Relaxed point defects in Hf4N5 (I4/m)

Each is one defect in a periodic cell, named by the atoms that it adds and removes. Nearby atoms may have rearranged, and its site needn't be the most stable one. Unless it was free, the lattice is the bulk crystal's, which may come from another functional.

One interstitial Co atom (CoHf32N40, net moment 2.5 μB), relaxed in r2SCAN with the lattice free:
73
Lattice="-7.1492 7.1481 0 7.1501 7.149 0 -0.0005 -7.1485 -8.8353" pbc="T T T"
N 3.577 3.572 -6.693
Hf 1.514 -2.834 -6.627
N -0.777 -2.263 -6.642
Hf -2.829 -1.462 -6.62
N 2.268 -0.766 -6.628
N -2.268 0.752 -6.626
N 4.888 0.776 -6.639
Hf -4.316 1.511 -6.628
Hf 2.837 1.48 -6.614
N -6.385 2.268 -6.628
N 0.781 2.26 -6.637
Hf -1.516 2.827 -6.628
Hf 5.669 2.836 -6.615
N -3.575 3.571 -6.631
Hf 1.458 4.322 -6.62
N -0.752 4.881 -6.625
Hf -2.828 5.628 -6.625
N 2.259 6.37 -6.636
Hf -0.735 -2.073 -4.416
Hf 2.075 -0.738 -4.425
N 0 0 -4.423
Hf -2.063 0.73 -4.429
N -4.347 1.313 -4.417
N 2.802 1.313 -4.428
Hf 0.732 2.062 -4.42
N -1.313 2.804 -4.413
N 5.837 2.804 -4.432
N -5.829 4.346 -4.422
N 1.321 4.346 -4.423
Hf -0.734 5.076 -4.429
N -2.805 5.829 -4.419
N 4.345 5.83 -4.426
Hf 2.076 6.411 -4.42
N 0.001 7.148 -4.422
Hf -2.062 7.878 -4.416
Hf 0.733 9.211 -4.425
N -2.262 0.775 -2.206
Hf 2.834 1.511 -2.217
N 0.765 2.268 -2.217
Hf -1.48 2.835 -2.23
N -3.573 3.572 -2.152
N 3.575 3.572 -2.214
Hf -5.692 4.321 -2.225
Hf 1.515 4.315 -2.219
N -0.776 4.886 -2.203
N 6.397 4.882 -2.22
Hf 4.322 5.628 -2.22
Hf -2.828 5.687 -2.225
N -4.891 6.369 -2.209
N 2.268 6.383 -2.217
N -2.268 7.901 -2.219
Hf 2.837 8.628 -2.231
N 0.781 9.408 -2.208
Hf -1.516 9.975 -2.217
N 0 -0.001 -0.005
Hf 0.734 2.089 -0.005
N -1.328 2.814 -0.005
N 1.318 4.361 -0.005
Hf -0.704 5.13 -0.005
N -2.815 5.799 -0.005
N 4.351 5.834 -0.005
Hf -5.109 6.431 -0.005
Hf 2.116 6.41 -0.005
N 0.002 7.153 -0.005
Hf -2.106 7.896 -0.005
Hf 5.117 7.851 -0.005
N -4.356 8.464 -0.005
N 2.812 8.482 -0.005
Hf 0.704 9.187 -0.005
N -1.316 9.951 -0.005
Co 3.7 10.483 -0.005
N 1.35 11.484 -0.005
Hf -0.748 12.179 -0.005
